Relaxed surfaces of MgSb2O6 (P42/mnm)

Miller indices refer to the conventional cell with roughly a = 4.7 Å, c = 9.3 Å. A slab's termination, or an adsorbate's site, needn't be the most stable one. Unless it was free, the lattice is the bulk crystal's, which may come from another functional.

A (110) slab (8 Mg, 48 O and 16 Sb atoms), relaxed in r2SCAN:
72
Lattice="6.6007 0 0 0 9.2643 0 0 0 26.8408" pbc="T T F"
O 0 0 7.046
O 0 3.01 7.063
O 0 6.254 7.063
Mg 0 4.632 8.15
Sb 0 1.569 8.227
Sb 0 7.695 8.227
O 2.063 1.607 8.337
O 4.537 1.607 8.337
O 2.063 7.657 8.337
O 4.537 7.657 8.337
O 2.076 4.632 8.371
O 4.525 4.632 8.371
Mg 3.3 0 8.577
Sb 3.3 3.071 8.644
Sb 3.3 6.194 8.644
O 0 0 9.556
O 0 3.008 9.718
O 0 6.256 9.718
O 3.3 0 10.584
O 3.3 3.061 10.555
O 3.3 6.203 10.555
Mg 0 0 11.609
Sb 0 3.076 11.667
O 1.26 4.632 11.746
O 5.341 4.632 11.746
Sb 0 6.188 11.667
O 1.324 1.583 11.751
O 5.277 1.583 11.751
O 1.324 7.681 11.751
O 5.277 7.681 11.751
Sb 3.3 1.541 11.875
Mg 3.3 4.632 11.918
Sb 3.3 7.723 11.875
O 3.3 0 13.117
O 3.3 3.028 13.158
O 3.3 6.237 13.158
O 0 0 13.723
O 0 3.028 13.683
O 0 6.237 13.683
Mg 0 4.632 14.923
Sb 0 1.541 14.965
Sb 0 7.723 14.965
O 1.977 1.583 15.09
O 4.624 1.583 15.09
O 2.041 4.632 15.095
O 4.56 4.632 15.095
O 1.977 7.681 15.09
O 4.624 7.681 15.09
Mg 3.3 0 15.232
Sb 3.3 3.076 15.174
Sb 3.3 6.188 15.174
O 0 0 16.257
O 0 3.061 16.286
O 0 6.203 16.286
O 3.3 3.008 17.123
O 3.3 6.256 17.123
O 3.3 0 17.285
Sb 0 3.071 18.197
Sb 0 6.194 18.197
Mg 0 0 18.264
O 1.237 1.607 18.503
O 5.364 1.607 18.503
O 1.225 4.632 18.47
O 5.376 4.632 18.47
O 1.237 7.657 18.503
O 5.364 7.657 18.503
Sb 3.3 1.569 18.613
Sb 3.3 7.695 18.613
Mg 3.3 4.632 18.691
O 3.3 0 19.795
O 3.3 3.01 19.778
O 3.3 6.254 19.778

A (100) slab (6 Mg, 36 O and 12 Sb atoms), relaxed in r2SCAN:
54
Lattice="4.6674 0 0 0 9.2643 0 0 0 27.841" pbc="T T F"
O 0.622 1.68 6.975
O 0.622 7.584 6.975
O 0.882 4.632 7.137
Mg 0.081 0 7.942
Sb 0.125 3.078 8.088
Sb 0.125 6.187 8.088
O 3.692 4.632 8.811
O 3.647 1.625 8.929
O 3.647 7.639 8.929
O 1.429 0 9.523
O 1.395 3.065 9.56
O 1.395 6.2 9.56
Sb 2.36 1.548 10.411
Mg 2.394 4.632 10.435
Sb 2.36 7.716 10.411
O 3.259 0 11.285
O 3.319 3.037 11.324
O 3.319 6.227 11.324
O 0.976 1.59 11.84
O 0.976 7.674 11.84
O 0.938 4.632 11.884
Mg 0.033 0 12.751
Sb 0.037 3.078 12.753
Sb 0.037 6.186 12.753
O 3.807 4.632 13.629
O 3.767 1.594 13.667
O 3.767 7.67 13.667
O 1.473 0 14.212
O 1.433 3.038 14.174
O 1.433 6.226 14.174
Sb 2.371 1.554 15.088
Mg 2.367 4.632 15.089
Sb 2.371 7.71 15.088
O 3.272 0 15.957
O 3.31 3.042 16.001
O 3.31 6.222 16.001
O 0.986 1.595 16.517
O 0.986 7.669 16.517
O 0.925 4.632 16.556
Mg 0.06 0 17.406
Sb 0.026 3.084 17.43
Sb 0.026 6.18 17.43
O 3.728 1.567 18.281
O 3.762 4.632 18.318
O 3.728 7.697 18.281
O 1.313 3.007 18.912
O 1.313 6.257 18.912
O 1.359 0 19.03
Sb 2.458 1.555 19.753
Sb 2.458 7.71 19.753
Mg 2.415 4.632 19.899
O 3.216 0 20.704
O 2.955 2.952 20.866
O 2.955 6.312 20.866

A (201) slab (10 Mg, 60 O and 20 Sb atoms), relaxed in r2SCAN:
90
Lattice="4.6674 0 0 0 19.1074 0 0 0 27.7844" pbc="T T F"
O 0.556 0.71 7.125
O 0.882 3.603 7.931
Mg 4.558 18.069 7.909
O 3.491 16.418 7.999
Sb 0.115 1.894 8.495
O 0.627 6.484 8.484
O 3.584 0.349 9.008
O 0.641 9.682 9.25
O 1.386 17.705 9.189
Sb 0.134 4.879 9.258
O 3.682 3.217 9.562
Sb 2.542 16.01 9.562
Mg 0.089 7.857 9.844
O 1.352 1.548 9.948
O 3.321 14.29 9.923
O 0.905 12.502 10.059
O 3.659 6.055 10.422
Sb 2.312 18.982 10.404
O 1.401 4.525 10.692
Sb 0.15 10.779 10.66
O 0.974 15.508 10.669
O 3.285 17.296 10.836
Mg 2.392 2.825 11.18
O 3.677 9.163 11.154
Sb 0.038 13.802 11.232
O 1.447 7.464 11.375
O 3.294 1.076 11.65
O 3.76 12.076 11.753
O 0.955 18.638 11.765
Sb 2.379 5.772 11.894
O 1.425 10.416 12.08
Mg 0.061 16.823 12.146
O 3.338 4.12 12.44
O 3.802 15.032 12.55
O 0.936 2.46 12.593
Sb 2.392 8.765 12.584
O 1.437 13.528 12.682
Sb 0.021 0.741 13.02
O 3.288 7.057 13.092
Mg 2.394 11.759 13.25
O 0.998 5.393 13.289
O 1.499 16.452 13.487
O 3.778 18.149 13.461
Sb 0.056 3.748 13.847
O 3.339 10.005 13.806
Sb 2.389 14.72 13.938
O 1.005 8.464 13.978
O 1.444 0.32 14.323
O 3.832 2.016 14.297
Mg 0.06 6.71 14.535
O 3.332 13.076 14.496
O 0.954 11.412 14.693
Sb 2.355 17.728 14.764
O 3.771 4.94 15.102
O 1.469 3.437 15.235
Sb 0.058 9.704 15.2
O 3.27 16.008 15.191
O 1.004 14.348 15.344
Mg 2.395 1.646 15.639
O 3.759 8.052 15.705
Sb 0.045 12.696 15.89
O 1.427 6.392 16.031
O 3.289 18.938 16.02
O 0.961 17.393 16.135
O 3.781 11.004 16.41
Sb 2.372 4.666 16.552
O 1.343 9.305 16.63
Mg 0.058 15.644 16.605
O 0.952 1.172 16.948
O 3.308 2.96 17.115
Sb 2.483 7.69 17.124
O 3.735 13.943 17.093
O 1.325 12.413 17.362
Sb 4.645 18.594 17.38
O 3.239 5.966 17.726
O 3.686 16.921 17.836
O 0.988 4.179 17.861
Mg 2.422 10.612 17.94
Sb 0.208 2.459 18.223
O 1.349 15.251 18.222
O 2.975 8.786 18.535
Sb 2.468 13.59 18.526
O 3.719 0.764 18.596
O 1.251 18.119 18.776
O 2.961 11.984 19.3
Sb 2.449 16.575 19.289
O 1.158 2.05 19.785
Mg 2.224 0.4 19.876
O 3.216 14.866 19.854
O 2.89 17.759 20.66

A (101) slab (6 Mg, 36 O and 12 Sb atoms), relaxed in r2SCAN:
54
Lattice="4.6674 0 0 0 10.3736 0 0 0 27.0452" pbc="T T F"
O 0.554 10.096 7.1
O 3.502 6.587 7.268
Mg 4.564 8.225 7.517
O 0.885 2.39 8.459
Sb 0.121 0.6 8.689
O 3.303 4.126 8.734
Sb 2.539 5.889 8.717
O 1.396 7.611 8.69
O 3.608 9.338 8.886
O 0.963 5.176 9.703
Sb 0.031 3.406 9.917
O 1.376 10.337 10.02
O 3.746 1.621 10.05
O 3.281 6.868 10.237
Sb 2.321 8.614 10.151
O 1.435 2.83 11.271
Mg 0.058 6.15 11.429
O 0.946 8.002 11.399
Mg 2.374 1.001 11.464
O 3.8 4.313 11.467
O 3.278 9.536 11.625
O 1.503 5.508 12.658
O 0.925 0.343 12.788
Sb 2.385 3.721 12.765
Sb 0.02 8.935 12.875
O 3.314 1.992 12.989
O 3.782 7.174 12.982
O 0.98 3.068 14.056
O 1.448 8.26 14.064
Sb 2.353 6.499 14.17
Sb 0.051 1.339 14.28
O 3.258 4.718 14.257
O 3.836 9.926 14.387
O 0.944 5.898 15.42
O 1.466 0.747 15.578
Mg 0.04 4.059 15.581
O 3.28 7.432 15.647
Mg 2.392 9.284 15.617
O 3.769 2.23 15.774
O 0.947 8.566 16.808
Sb 4.655 6.82 16.894
O 1.413 3.439 16.995
O 3.709 5.097 17.025
Sb 2.365 1.654 17.129
O 3.297 10.258 17.342
O 1.274 6.096 18.159
O 0.97 0.935 18.311
Sb 0.205 9.545 18.328
Sb 2.455 4.461 18.356
O 3.73 7.823 18.355
O 3.218 2.671 18.587
Mg 2.231 7.208 19.528
O 1.168 8.847 19.777
O 2.887 5.338 19.945
